Relaxed point defects in Bi4As2Se3 (P-3m1)

Each is one defect in a periodic cell, named by the atoms that it adds and removes. Nearby atoms may have rearranged, and its site needn't be the most stable one. Unless it was free, the lattice is the bulk crystal's, which may come from another functional.

S in place of one As atom (As31Bi64SSe48, charge +1), relaxed in r2SCAN+rVV10:
144
Lattice="16.6944 0 0 8.3472 14.4578 0 0 0 16.6991" pbc="T T T"
Se 6.26 3.613 -0.001
Se 10.432 3.613 -0.001
Se 4.173 7.229 0
Se 8.346 7.228 0.002
Se 12.521 7.228 -0.002
Se 6.26 10.84 -0.001
Se 10.435 10.841 -0.001
Se 18.779 10.843 -0.001
Bi 4.17 2.421 1.939
Bi 8.342 2.415 1.92
Bi 12.514 2.421 1.938
Bi 16.691 2.408 1.93
Bi 6.258 6.026 1.926
Bi 10.425 6.024 1.925
Bi 14.591 6.018 1.939
Bi 18.788 6.018 1.938
Bi 8.342 9.633 1.926
Bi 12.51 9.633 1.921
Bi 16.689 9.646 1.937
Bi 20.869 9.634 1.92
Bi 10.42 13.245 1.937
Bi 14.609 13.248 1.935
Bi 18.767 13.248 1.936
Bi 22.959 13.245 1.938
As 2.095 1.205 3.506
As 6.267 1.2 3.498
As 10.44 1.2 3.497
As 14.614 1.204 3.505
As 4.185 4.823 3.511
As 8.354 4.82 3.507
As 12.524 4.82 3.511
As 16.702 4.819 3.506
As 6.266 8.435 3.507
As 10.441 8.432 3.507
As 14.618 8.435 3.498
As 18.784 8.435 3.498
As 8.354 12.044 3.51
As 16.701 12.047 3.483
As 20.871 12.05 3.496
As 12.532 12.05 3.497
Bi 4.161 0.006 5.466
Bi 8.34 0.014 5.476
Bi 12.517 0.006 5.465
Bi 16.686 0.007 5.47
Bi 6.253 3.618 5.469
Bi 10.425 3.619 5.468
Bi 14.603 3.617 5.472
Bi 18.77 3.617 5.471
Bi 8.336 7.232 5.468
Bi 12.51 7.233 5.469
Bi 16.686 7.229 5.465
Bi 20.862 7.235 5.47
Bi 10.424 10.845 5.47
Bi 14.588 10.84 5.477
Bi 18.784 10.842 5.476
Bi 22.948 10.846 5.469
Se 4.18 2.409 6.992
Se 8.354 2.409 6.998
Se 12.524 2.408 6.989
Se 16.701 2.411 6.995
Se 6.261 6.021 6.997
Se 10.441 6.023 6.994
Se 14.611 6.029 6.989
Se 18.787 6.029 6.99
Se 8.352 9.644 6.998
Se 12.527 9.639 6.999
Se 16.7 9.647 6.988
Se 20.875 9.642 7.001
Se 10.44 13.254 6.991
Se 14.619 13.251 6.985
Se 18.782 13.251 6.989
Se 22.957 13.255 6.991
Se 2.073 1.207 9.728
Se 6.252 1.202 9.709
Se 10.427 1.2 9.71
Se 14.604 1.204 9.723
Se 4.128 4.792 9.719
Se 8.34 4.814 9.708
Se 12.551 4.795 9.721
Se 16.685 4.806 9.729
Se 6.254 8.429 9.704
Se 10.429 8.432 9.71
Se 14.601 8.43 9.709
Se 18.774 8.428 9.709
Se 12.514 12.047 9.708
Se 16.688 12.044 9.7
Se 20.861 12.045 9.709
Se 8.341 12.088 9.72
Bi 6.27 3.599 11.242
Bi 10.431 3.598 11.242
Bi 4.175 7.229 11.239
Bi 8.352 7.222 11.238
Bi 12.532 7.233 11.24
Bi 16.7 7.219 11.238
Bi 6.255 10.834 11.241
Bi 10.453 10.838 11.241
Bi 14.62 10.841 11.228
Bi 18.781 10.839 11.227
Bi 16.7 14.445 11.228
Bi 12.525 14.453 11.238
Bi 20.875 14.451 11.239
Bi 2.108 3.617 11.259
Bi 14.59 3.616 11.25
Bi 8.349 14.432 11.253
As 4.162 2.404 13.205
As 8.339 2.414 13.184
As 12.515 2.404 13.205
As 6.252 6.022 13.189
As 10.427 6.021 13.19
As 14.604 6.023 13.205
As 18.769 6.024 13.206
As 8.339 9.637 13.19
As 12.507 9.633 13.185
As 16.686 9.637 13.191
As 20.866 9.632 13.183
As 10.429 13.255 13.207
As 14.599 13.251 13.192
As 18.773 13.251 13.19
As 22.944 13.253 13.206
S 16.687 2.41 13.261
Bi 2.122 1.179 14.834
Bi 6.273 1.205 14.766
Bi 10.426 1.205 14.764
Bi 14.576 1.184 14.835
Bi 4.183 4.822 14.774
Bi 8.35 4.826 14.775
Bi 12.519 4.82 14.774
Bi 16.694 4.858 14.836
Bi 6.271 8.428 14.774
Bi 10.431 8.429 14.775
Bi 14.604 8.44 14.764
Bi 18.791 8.441 14.767
Bi 8.352 12.041 14.775
Bi 12.529 12.036 14.766
Bi 16.698 12.045 14.765
Bi 20.867 12.034 14.766
Se 4.115 0.032 16.646
Se 12.583 0.035 16.644
Se 16.694 7.157 16.645
Se 0 0.002 16.693
Se 8.348 0.003 16.694
Se 14.609 3.611 16.694
Se 18.777 3.612 16.692
Se 14.606 10.844 16.695

S in place of one As atom (As13Bi28SSe21, charge +1), relaxed in HSE06:
63
Lattice="8.3472 7.2289 0 -2.0868 10.8433 0 0 0 16.6991" pbc="T T T"
Bi -0.012 2.408 1.893
Bi 2.061 6 1.934
Bi 6.253 6.008 1.907
Bi 4.179 9.628 1.935
Bi -0.018 9.655 1.937
Bi 2.079 13.251 1.902
Bi 6.237 13.251 1.902
As 0.029 4.819 3.466
As 4.19 4.815 3.473
As 2.101 8.429 3.466
As 6.275 8.434 3.465
As 0.014 12.036 3.468
As 4.188 12.051 3.468
As 6.273 15.658 3.474
Bi 0.005 0.005 5.434
Bi 2.09 3.639 5.439
Bi 0 7.239 5.423
Bi 4.181 7.237 5.425
Bi 6.251 10.84 5.443
Bi 2.081 10.855 5.426
Bi 4.177 14.461 5.433
Se 0.022 2.416 6.925
Se 2.117 6.031 6.927
Se 6.281 6.034 6.926
Se 0.027 9.643 6.928
Se 4.203 9.644 6.929
Se 2.118 13.249 6.93
Se 6.294 13.262 6.925
Se -0.03 4.815 9.773
Se 4.111 4.786 9.788
Se 2.056 8.429 9.76
Se 6.234 8.434 9.774
Se -0.028 12.042 9.771
Se 4.189 12.032 9.781
Se 6.224 15.702 9.781
Bi 2.092 3.605 11.284
Bi 0.004 7.203 11.273
Bi 4.164 7.228 11.273
Bi 2.068 10.816 11.264
Bi 6.235 10.84 11.273
Bi 4.166 14.445 11.304
Bi 6.249 18.04 11.277
As 2.062 6.031 13.21
As 6.241 6.035 13.213
As 4.162 9.637 13.214
As -0.011 9.657 13.212
As 2.077 13.26 13.215
As 6.252 13.266 13.214
S -0.007 2.423 13.255
Bi 4.185 4.812 14.765
Bi 0.008 4.866 14.839
Bi 2.087 8.436 14.756
Bi 6.227 8.417 14.843
Bi 0.039 12.027 14.841
Bi 4.188 12.057 14.769
Bi 6.261 15.669 14.77
Se 0.004 7.156 16.627
Se 4.251 7.288 16.623
Se 2.024 10.881 16.634
Se 0.007 0.008 16.681
Se 2.086 3.623 16.682
Se 6.26 10.846 16.689
Se 4.177 14.462 16.69

S in place of one As atom (As13Bi28SSe21, atomic moments summing to 0.7 μB), relaxed in HSE06:
63
Lattice="8.3472 7.2289 0 -2.0868 10.8433 0 0 0 16.6991" pbc="T T T"
Bi -0.016 2.401 1.901
Bi 2.07 6.011 1.933
Bi 6.247 6.004 1.91
Bi -0.028 9.64 1.934
Bi 4.169 9.619 1.934
Bi 2.08 13.25 1.909
Bi 6.248 13.257 1.912
As 0.039 4.825 3.458
As 4.196 4.815 3.472
As 2.088 8.431 3.472
As 6.267 8.425 3.466
As 0.012 12.03 3.467
As 4.193 12.049 3.462
As 6.272 15.662 3.483
Bi 2.092 3.633 5.427
Bi 0.002 7.229 5.423
Bi 4.185 7.233 5.427
Bi 6.256 10.844 5.426
Bi -2.073 10.851 5.438
Bi 2.089 10.857 5.418
Bi 4.174 14.453 5.426
Se 0.031 2.426 6.92
Se 2.121 6.026 6.922
Se 6.283 6.029 6.918
Se 0.037 9.641 6.916
Se 4.216 9.646 6.918
Se 2.115 13.255 6.928
Se 6.283 13.255 6.924
Se -0.04 4.815 9.786
Se 4.115 4.794 9.799
Se 2.063 8.433 9.764
Se 6.235 8.431 9.779
Se -0.035 12.035 9.778
Se 4.17 12.03 9.79
Se 6.223 15.703 9.787
Bi 2.087 3.603 11.288
Bi 0.001 7.215 11.274
Bi 4.168 7.238 11.284
Bi 2.067 10.821 11.276
Bi 6.231 10.839 11.28
Bi 4.161 14.452 11.301
Bi 6.249 18.045 11.293
S -0.003 2.419 13.241
As 2.06 6.022 13.205
As 6.236 6.034 13.217
As 4.157 9.638 13.219
As -0.023 9.652 13.218
As 2.082 13.265 13.213
As 6.261 13.269 13.209
Bi 2.085 8.429 14.75
Bi 4.186 4.817 14.766
Bi 0.013 4.869 14.829
Bi 6.23 8.427 14.83
Bi 0.04 12.037 14.836
Bi 4.197 12.068 14.771
Bi 6.262 15.668 14.767
Se 0.007 7.154 16.628
Se 4.247 7.292 16.616
Se 2.029 10.877 16.633
Se 0.013 0.014 16.675
Se 2.081 3.619 16.687
Se 6.255 10.845 16.694
Se 4.169 14.453 16.697

Br in place of one Se atom (As32Bi64BrSe47, charge +1), relaxed in r2SCAN+rVV10:
144
Lattice="16.6944 0 0 8.3472 14.4578 0 0 0 16.6991" pbc="T T T"
Se 6.263 3.627 0.006
Se 10.436 3.625 0.005
Se 4.185 7.228 0.006
Se 8.343 7.231 0.045
Se 12.51 7.225 0.008
Se 6.27 10.843 0.006
Se 10.426 10.841 0.005
Se 14.605 10.843 -0.002
Bi 4.171 2.393 1.9
Bi 8.34 2.406 1.921
Bi 12.512 2.393 1.9
Bi 16.688 2.415 1.927
Bi 6.282 6.045 1.883
Bi 10.398 6.046 1.885
Bi 14.618 6.043 1.898
Bi 18.759 6.043 1.9
Bi 8.342 9.606 1.881
Bi 12.521 9.646 1.921
Bi 16.689 9.648 1.927
Bi 20.856 9.647 1.921
Bi 10.45 13.266 1.898
Bi 14.606 13.255 1.927
Bi 18.772 13.255 1.927
Bi 22.93 13.266 1.9
As 2.092 1.211 3.5
As 6.265 1.207 3.503
As 10.441 1.208 3.502
As 14.614 1.211 3.503
As 4.166 4.817 3.498
As 8.351 4.827 3.49
As 12.536 4.82 3.495
As 16.7 4.824 3.501
As 6.272 8.435 3.486
As 10.434 8.434 3.487
As 14.616 8.44 3.502
As 18.784 8.441 3.503
As 8.354 12.065 3.495
As 12.529 12.055 3.504
As 16.701 12.054 3.515
As 20.873 12.055 3.503
Bi 2.221 3.704 5.341
Bi 14.458 3.704 5.343
Bi 8.338 14.298 5.336
Bi 12.51 0.014 5.45
Bi 16.684 7.236 5.449
Bi 4.16 0.01 5.451
Bi 8.337 0.009 5.463
Bi 6.275 3.626 5.452
Bi 10.401 3.626 5.451
Bi 8.337 7.239 5.453
Bi 12.499 7.258 5.452
Bi 20.872 7.259 5.451
Bi 10.436 10.829 5.452
Bi 22.934 10.827 5.451
Bi 14.6 10.853 5.463
Bi 18.77 10.853 5.463
Se 4.194 2.433 6.968
Se 8.353 2.42 6.996
Se 12.51 2.435 6.968
Br 16.707 2.418 7.011
Se 6.268 6.033 6.981
Se 10.436 6.034 6.98
Se 14.59 6.036 6.963
Se 18.81 6.038 6.964
Se 8.353 9.642 6.982
Se 12.525 9.646 6.994
Se 16.701 9.642 6.985
Se 20.874 9.645 6.997
Se 10.431 13.235 6.964
Se 22.967 13.237 6.96
Se 14.61 13.262 6.985
Se 18.788 13.262 6.984
Se 2.089 1.196 9.713
Se 6.253 1.204 9.701
Se 10.435 1.206 9.701
Se 14.598 1.2 9.71
Se 4.166 4.812 9.696
Se 8.343 4.818 9.704
Se 12.522 4.815 9.695
Se 16.689 4.825 9.711
Se 6.255 8.432 9.704
Se 10.433 8.433 9.706
Se 14.606 8.428 9.703
Se 18.775 8.428 9.702
Se 8.345 12.049 9.696
Se 12.517 12.049 9.703
Se 16.691 12.047 9.69
Se 20.866 12.05 9.701
Bi 12.536 0 11.234
Bi 2.095 3.609 11.231
Bi 6.265 3.612 11.221
Bi 10.453 3.614 11.221
Bi 14.62 3.609 11.23
Bi 4.182 7.217 11.22
Bi 8.357 7.226 11.226
Bi 12.535 7.217 11.222
Bi 16.705 7.219 11.235
Bi 6.276 10.846 11.219
Bi 10.442 10.845 11.223
Bi 14.625 10.842 11.215
Bi 18.791 10.842 11.214
Bi 8.356 14.455 11.23
Bi 12.529 14.456 11.234
Bi 16.707 14.451 11.213
As 4.173 2.412 13.192
As 8.343 2.407 13.182
As 12.513 2.411 13.191
As 16.69 2.41 13.189
As 6.257 6.026 13.191
As 10.428 6.026 13.19
As 14.601 6.026 13.191
As 18.78 6.026 13.191
As 8.343 9.639 13.19
As 12.521 9.641 13.183
As 16.691 9.642 13.19
As 20.859 9.64 13.182
As 22.95 13.25 13.191
As 10.432 13.252 13.191
As 14.608 13.252 13.191
As 18.773 13.25 13.189
Bi 8.355 4.8 14.736
Bi 6.25 8.446 14.737
Bi 10.459 8.446 14.736
Bi 2.091 1.209 14.764
Bi 6.272 1.203 14.761
Bi 10.438 1.203 14.761
Bi 14.618 1.207 14.764
Bi 4.177 4.819 14.77
Bi 12.532 4.818 14.771
Bi 16.702 4.817 14.765
Bi 14.616 8.438 14.761
Bi 18.788 8.439 14.762
Bi 12.533 12.049 14.761
Bi 16.701 12.049 14.771
Bi 20.872 12.048 14.76
Bi 8.356 12.056 14.77
Se 0.001 0.002 16.693
Se 4.175 0.004 16.697
Se 8.348 0.004 16.696
Se 12.521 0.003 16.696
Se 2.089 3.619 16.695
Se 14.606 3.618 16.693
Se 16.695 7.232 16.697
Se 18.787 10.844 16.697

Br in place of one Se atom (As14Bi28BrSe20, charge +1), relaxed in HSE06:
63
Lattice="8.3472 7.2289 0 -2.0868 10.8433 0 0 0 16.6991" pbc="T T T"
Se 2.093 3.61 0.034
Se 0.001 7.233 0.023
Se 4.184 7.22 0.028
Se 8.315 7.221 0.046
Se 2.1 10.841 0.028
Se 6.261 10.871 0.033
Se 4.184 14.457 0.031
Bi -0.013 2.408 1.947
Bi 2.047 6.041 1.91
Bi 6.3 6.068 1.857
Bi 4.148 9.602 1.908
Bi 0.023 9.65 1.912
Bi 6.255 13.2 1.857
Bi 2.016 13.27 1.856
As 0.01 4.813 3.494
As 4.166 4.805 3.484
As 2.101 8.427 3.497
As 6.281 8.424 3.494
As 4.194 12.036 3.475
As 0.018 12.055 3.487
As 6.292 15.678 3.487
Bi 2.256 3.731 5.314
Bi 6.108 10.952 5.304
Bi 6.253 17.897 5.317
Bi 0.015 7.204 5.432
Bi 4.195 7.286 5.429
Bi 2.04 10.856 5.431
Bi 4.172 14.465 5.407
Se 2.151 6.041 6.928
Se 6.295 6.004 6.92
Se 0.014 9.61 6.928
Se 4.178 9.676 6.92
Se 2.122 13.28 6.925
Se 6.265 13.254 6.923
Br 0.032 2.397 6.956
Se -0.033 4.817 9.778
Se 4.146 4.82 9.774
Se 2.058 8.426 9.768
Se 6.229 8.422 9.778
Se -0.027 12.037 9.78
Se 4.148 12.039 9.773
Se 6.235 15.655 9.77
Bi 2.078 3.6 11.27
Bi -0.006 7.215 11.269
Bi 4.167 7.216 11.277
Bi 2.075 10.822 11.271
Bi 6.253 10.826 11.273
Bi 4.17 14.441 11.252
Bi 6.251 18.059 11.271
As -0.008 2.414 13.234
As 2.074 6.025 13.233
As 6.244 6.031 13.232
As -0.012 9.644 13.232
As 4.157 9.648 13.233
As 2.071 13.262 13.228
As 6.242 13.263 13.229
Bi 0 4.829 14.778
Bi 4.179 4.823 14.79
Bi 2.095 8.438 14.787
Bi 6.265 8.426 14.776
Bi 0.023 12.059 14.767
Bi 4.186 12.054 14.791
Bi 6.268 15.666 14.793

Br in place of one Se atom (As14Bi28BrSe20, atomic moments summing to 0.7 μB), relaxed in HSE06:
63
Lattice="8.3472 7.2289 0 -2.0868 10.8433 0 0 0 16.6991" pbc="T T T"
Se 2.089 3.611 0.028
Se 0.005 7.235 0.015
Se 4.183 7.223 0.03
Se 2.094 10.835 0.035
Se 6.258 10.873 0.034
Se 4.192 14.458 0.023
Se 8.308 7.215 0.056
Bi 2.038 6.03 1.907
Bi 6.297 6.053 1.864
Bi 0.023 9.644 1.914
Bi 4.16 9.608 1.914
Bi 6.249 13.195 1.856
Bi 2.018 13.27 1.861
Bi -0.006 2.413 1.955
As 0.005 4.816 3.502
As 4.156 4.797 3.496
As 2.107 8.425 3.49
As 6.291 8.425 3.49
As 4.196 12.041 3.48
As 0.028 12.056 3.484
As 6.286 15.675 3.493
Bi 2.247 3.721 5.317
Bi 6.117 10.943 5.305
Bi 6.254 17.901 5.312
Bi 0.023 7.209 5.427
Bi 4.2 7.286 5.42
Bi 2.042 10.851 5.425
Bi 4.175 14.466 5.406
Se 2.159 6.044 6.919
Se 6.301 6.009 6.913
Se 0.014 9.615 6.927
Se 4.177 9.674 6.919
Se 2.121 13.274 6.916
Se 6.276 13.251 6.912
Br 0.016 2.397 6.974
Se -0.023 4.823 9.786
Se 4.151 4.814 9.774
Se 2.047 8.424 9.777
Se 6.219 8.425 9.788
Se -0.036 12.039 9.788
Se 4.142 12.045 9.778
Se 6.231 15.645 9.771
Bi 2.084 3.609 11.274
Bi -0.007 7.22 11.283
Bi 4.162 7.212 11.285
Bi 2.07 10.824 11.269
Bi 6.252 10.835 11.267
Bi 4.172 14.446 11.263
Bi 6.245 18.055 11.27
As -0.009 2.411 13.219
As 2.065 6.026 13.236
As 6.238 6.035 13.235
As 4.169 9.649 13.223
As -0.005 9.651 13.229
As 2.067 13.257 13.23
As 6.232 13.26 13.23
Bi -0.004 4.819 14.767
Bi 4.172 4.822 14.779
Bi 6.278 8.441 14.774
Bi 2.105 8.451 14.781
Bi 4.188 12.049 14.786
Bi 0.024 12.063 14.769
Bi 6.269 15.671 14.782

Sn in place of one Bi atom (As32Bi63Se48Sn, charge -1), relaxed in r2SCAN+rVV10:
144
Lattice="16.6944 0 0 8.3472 14.4578 0 0 0 16.6991" pbc="T T T"
Se 8.345 7.233 0.001
Bi 4.153 2.406 1.938
Bi 8.342 2.413 1.921
Bi 12.534 2.402 1.94
Sn 16.687 2.413 1.884
Bi 6.248 6.022 1.921
Bi 10.433 6.022 1.921
Bi 14.616 6.014 1.939
Bi 18.757 6.014 1.942
Bi 8.341 9.648 1.921
Bi 12.511 9.641 1.922
Bi 16.687 9.636 1.93
Bi 20.864 9.639 1.922
Bi 10.424 13.276 1.937
Bi 14.598 13.257 1.932
Bi 18.777 13.256 1.931
Bi 22.952 13.273 1.939
As 2.078 1.218 3.503
As 6.272 1.209 3.504
As 10.435 1.208 3.502
As 14.633 1.219 3.502
As 4.178 4.821 3.505
As 8.354 4.823 3.5
As 12.528 4.821 3.504
As 16.698 4.807 3.508
As 6.267 8.435 3.5
As 10.436 8.436 3.5
As 14.608 8.439 3.501
As 18.79 8.44 3.503
As 12.527 12.047 3.502
As 16.701 12.048 3.5
As 20.873 12.047 3.502
As 8.353 12.055 3.505
Bi 4.12 0.032 5.417
Bi 12.56 0.029 5.416
Bi 16.681 7.186 5.417
Bi 16.687 0.011 5.454
Bi 6.245 3.614 5.465
Bi 10.425 3.614 5.463
Bi 14.601 3.617 5.455
Bi 18.762 3.621 5.453
Bi 8.336 7.233 5.458
Bi 12.517 7.233 5.462
Bi 20.851 7.236 5.464
Bi 10.427 10.853 5.462
Bi 14.609 10.859 5.477
Bi 18.757 10.858 5.482
Bi 22.944 10.855 5.464
Bi 16.687 14.448 5.477
Se 4.173 2.415 6.983
Se 8.352 2.415 6.989
Se 12.529 2.415 6.984
Se 16.699 2.413 6.988
Se 6.264 6.027 6.987
Se 10.437 6.026 6.986
Se 14.608 6.024 6.986
Se 18.784 6.026 6.985
Se 8.353 9.639 6.987
Se 12.521 9.639 6.988
Se 16.697 9.638 6.974
Se 20.879 9.64 6.99
Se 10.435 13.257 6.985
Se 14.607 13.26 6.973
Se 18.792 13.262 6.974
Se 22.964 13.257 6.988
Se 2.079 1.204 9.708
Se 6.254 1.204 9.712
Se 10.429 1.204 9.711
Se 14.603 1.204 9.709
Se 4.164 4.818 9.708
Se 8.341 4.822 9.718
Se 12.518 4.818 9.71
Se 16.689 4.819 9.709
Se 6.256 8.433 9.72
Se 10.427 8.432 9.718
Se 14.6 8.432 9.712
Se 18.778 8.434 9.711
Se 8.34 12.049 9.709
Se 12.511 12.049 9.711
Se 16.687 12.049 9.706
Se 20.864 12.052 9.712
Bi 12.528 0 11.242
Bi 2.097 3.612 11.24
Bi 6.269 3.618 11.241
Bi 10.441 3.618 11.241
Bi 14.615 3.612 11.24
Bi 4.188 7.223 11.243
Bi 12.523 7.222 11.245
Bi 16.704 7.226 11.24
Bi 6.272 10.838 11.243
Bi 10.437 10.837 11.244
Bi 14.616 10.842 11.233
Bi 18.787 10.843 11.232
Bi 8.355 14.453 11.241
Bi 12.527 14.455 11.241
Bi 16.702 14.454 11.235
Bi 8.357 7.227 11.268
As 4.164 2.409 13.193
As 8.339 2.409 13.193
As 12.515 2.413 13.195
As 16.686 2.409 13.193
As 6.246 6.019 13.197
As 10.43 6.018 13.194
As 14.601 6.025 13.192
As 18.773 6.023 13.193
As 8.337 9.644 13.194
As 12.515 9.64 13.194
As 16.685 9.639 13.194
As 20.856 9.64 13.193
As 10.425 13.254 13.193
As 14.599 13.254 13.196
As 18.774 13.255 13.196
As 22.948 13.253 13.194
Bi 2.087 1.209 14.779
Bi 6.261 1.212 14.773
Bi 10.441 1.212 14.774
Bi 14.614 1.209 14.779
Bi 4.156 4.809 14.796
Bi 8.351 4.825 14.77
Bi 12.546 4.813 14.798
Bi 16.699 4.816 14.779
Bi 6.267 8.432 14.767
Bi 10.434 8.433 14.769
Bi 14.61 8.431 14.774
Bi 18.787 8.431 14.772
Bi 16.698 12.05 14.773
Bi 20.877 12.049 14.774
Bi 8.35 12.072 14.797
Bi 12.518 12.05 14.774
Se 0.001 0.002 16.683
Se 4.171 0.003 16.694
Se 8.346 0.002 16.695
Se 12.521 0.002 16.696
Se 6.262 3.619 16.692
Se 10.43 3.619 16.693
Se 14.61 3.612 16.686
Se 18.775 3.613 16.686
Se 4.175 7.232 16.694
Se 12.516 7.233 16.693
Se 16.693 7.226 16.696
Se 6.259 10.842 16.693
Se 10.432 10.84 16.691
Se 14.606 10.846 16.697
Se 18.779 10.844 16.696

Sn in place of one Bi atom (As32Bi63Se48Sn, charge +1), relaxed in r2SCAN+rVV10:
144
Lattice="16.6944 0 0 8.3472 14.4578 0 0 0 16.6991" pbc="T T T"
Se 4.175 0.002 0.01
Se 8.347 0.003 0.009
Se 12.52 0 0.008
Se 6.255 3.614 0.01
Se 10.441 3.614 0.01
Se 8.35 7.227 0.007
Se 12.527 7.224 0.009
Se 16.696 7.237 0.008
Se 20.865 7.227 0.008
Se 14.608 10.848 0.008
Se 18.781 10.847 0.009
Se 10.433 10.854 0.009
Se 22.957 10.852 0.01
Se 16.688 0.184 0.143
Se 14.749 3.535 0.135
Se 18.641 3.537 0.139
Bi 4.168 2.414 1.938
Bi 8.342 2.418 1.935
Bi 12.523 2.416 1.937
Sn 16.696 2.415 1.903
Bi 6.258 6.029 1.946
Bi 10.43 6.03 1.945
Bi 14.607 6.021 1.936
Bi 18.778 6.023 1.935
Bi 8.344 9.641 1.944
Bi 12.515 9.64 1.934
Bi 16.689 9.646 1.935
Bi 20.865 9.64 1.937
Bi 10.425 13.259 1.937
Bi 14.604 13.255 1.933
Bi 18.773 13.255 1.933
Bi 22.952 13.261 1.936
As 2.014 1.252 3.431
As 14.695 1.258 3.427
As 16.7 4.734 3.431
As 6.266 1.208 3.517
As 10.44 1.208 3.518
As 4.18 4.826 3.516
As 8.352 4.824 3.519
As 12.525 4.825 3.516
As 6.266 8.439 3.518
As 10.444 8.441 3.518
As 14.615 8.437 3.513
As 18.782 8.439 3.517
As 8.35 12.048 3.517
As 12.525 12.053 3.511
As 16.698 12.056 3.52
As 20.871 12.054 3.517
Bi 16.685 0.022 5.45
Bi 14.611 3.613 5.45
Bi 18.79 10.843 5.449
Bi 4.183 0.006 5.467
Bi 8.343 0.022 5.456
Bi 12.494 0 5.464
Bi 6.25 3.625 5.472
Bi 10.432 3.624 5.473
Bi 18.764 3.615 5.455
Bi 8.342 7.24 5.477
Bi 12.515 7.234 5.473
Bi 20.86 7.231 5.471
Bi 16.688 7.251 5.472
Bi 14.594 10.845 5.461
Bi 10.424 10.858 5.472
Bi 22.949 10.856 5.473
Se 4.17 2.414 6.987
Se 8.35 2.417 6.998
Se 12.533 2.411 6.985
Se 16.698 2.416 6.996
Se 6.268 6.033 7.001
Se 10.443 6.031 7.002
Se 14.621 6.026 6.986
Se 18.782 6.02 6.987
Se 12.532 9.647 6.998
Se 16.7 9.625 6.991
Se 20.867 9.644 6.997
Se 8.354 9.651 7.001
Se 10.441 13.272 6.983
Se 14.592 13.267 6.993
Se 18.807 13.268 6.993
Se 22.959 13.27 6.981
Se 2.084 1.203 9.714
Se 6.252 1.211 9.718
Se 10.433 1.217 9.716
Se 14.604 1.203 9.713
Se 4.178 4.82 9.727
Se 8.34 4.821 9.73
Se 12.511 4.82 9.724
Se 16.692 4.815 9.715
Se 6.261 8.429 9.725
Se 10.424 8.432 9.73
Se 14.601 8.426 9.715
Se 18.78 8.424 9.716
Se 8.347 12.043 9.726
Se 12.516 12.045 9.717
Se 16.695 12.047 9.714
Se 20.87 12.041 9.718
Bi 0.011 -0.001 11.24
Bi 8.359 0.003 11.245
Bi 2.095 3.61 11.242
Bi 14.618 3.612 11.24
Bi 8.355 7.221 11.215
Bi 12.541 7.231 11.248
Bi 16.705 7.225 11.239
Bi 14.62 10.84 11.247
Bi 18.792 10.839 11.248
Bi 12.532 14.454 11.238
Bi 20.88 14.454 11.236
Bi 6.264 3.601 11.259
Bi 10.449 3.604 11.256
Bi 4.173 7.228 11.25
Bi 6.269 10.846 11.251
Bi 10.453 10.852 11.253
As 4.164 2.409 13.209
As 8.344 2.411 13.206
As 12.519 2.407 13.204
As 16.69 2.412 13.201
As 6.25 6.023 13.229
As 10.439 6.023 13.233
As 14.607 6.019 13.209
As 18.775 6.021 13.208
As 12.515 9.637 13.205
As 16.691 9.637 13.199
As 20.872 9.637 13.207
As 8.346 9.65 13.232
As 10.427 13.261 13.21
As 14.604 13.255 13.195
As 18.777 13.254 13.195
As 22.95 13.259 13.204
Bi 2.091 1.209 14.785
Bi 6.267 1.201 14.785
Bi 10.44 1.2 14.785
Bi 14.613 1.206 14.779
Bi 4.193 4.827 14.763
Bi 8.353 4.812 14.81
Bi 12.517 4.823 14.764
Bi 16.699 4.822 14.781
Bi 6.256 8.443 14.819
Bi 10.451 8.443 14.814
Bi 14.619 8.437 14.785
Bi 18.784 8.438 14.784
Bi 8.355 12.036 14.761
Bi 16.701 12.05 14.774
Bi 12.534 12.054 14.782
Bi 20.868 12.054 14.782
